Relaxed structures from a DFT study of the aqueous cleavage of the Si-O bond of Si(CH3)2-O in the ring Si(CH3)2O(SiH2O)2 (a cluster model of a low-k organosilicate) by acid hydrolysis with H3O⁺; 3 further explicit waters

They can include metastable forms and fragments. Learned potentials proposed many of the starting structures.

The reactants' complex (2 C, 19 H, 7 O and 3 Si atoms, charge +1, singlet), relaxed in B3LYP-D4 in a continuum of water:
31
pbc="F F F"
C 2.329 -0.251 -1.056
Si 0.568 -0.627 -1.435
C 0.271 -1.436 -3.067
O -0.078 -1.587 -0.217
Si -1.663 -1.772 0.227
O -2.455 -0.426 -0.307
Si -1.966 0.952 -1.07
O -0.341 0.783 -1.343
O 0.975 2.653 0.331
O 0.602 1.237 2.443
O -1.937 1.214 2.928
O 1.388 -1.195 2.179
H 2.921 -1.181 -1.066
H 2.441 0.224 -0.071
H 2.741 0.426 -1.821
H -0.803 -1.628 -3.226
H 0.629 -0.792 -3.888
H 0.805 -2.398 -3.124
H -1.731 -1.85 1.697
H -2.245 -2.961 -0.423
H -2.174 2.118 -0.193
H -2.693 1.079 -2.347
H 0.612 2.11 -0.4
H 1.913 2.778 0.119
H 0.781 1.785 1.594
H 0.941 0.276 2.317
H -0.405 1.209 2.603
H -2.46 1.699 2.269
H -2.322 0.323 2.948
H 2.349 -1.269 2.07
H 1.005 -1.495 1.328

The products' complex (2 C, 19 H, 7 O and 3 Si atoms, charge +1, singlet), relaxed in B3LYP-D4 in a continuum of water:
31
pbc="F F F"
C 0.314 -0.655 3.146
Si -0.432 -0.859 1.474
C -1.776 -2.123 1.338
O 0.789 -1.234 0.393
Si 0.955 -2.005 -1.053
O -0.097 -1.392 -2.143
Si -1.366 -0.489 -2.649
O -1.588 0.816 -1.662
O -1.004 0.648 1.016
O 2.762 0.894 0.666
O 0.104 2.96 -1.877
O 0.777 2.501 0.609
H 0.76 -1.603 3.487
H -0.452 -0.351 3.878
H 1.104 0.113 3.132
H -2.587 -1.894 2.048
H -1.387 -3.127 1.572
H -2.21 -2.15 0.325
H 0.672 -3.445 -0.886
H 2.332 -1.759 -1.52
H -2.599 -1.293 -2.549
H -1.081 -0.044 -4.028
H -0.29 3.825 -2.081
H -1.396 0.699 0.109
H 0.048 1.835 0.86
H 3.355 0.931 -0.102
H 2.265 0.055 0.571
H 0.819 2.84 -2.524
H -1.012 1.609 -1.801
H 0.576 2.757 -0.35
H 1.644 1.941 0.601
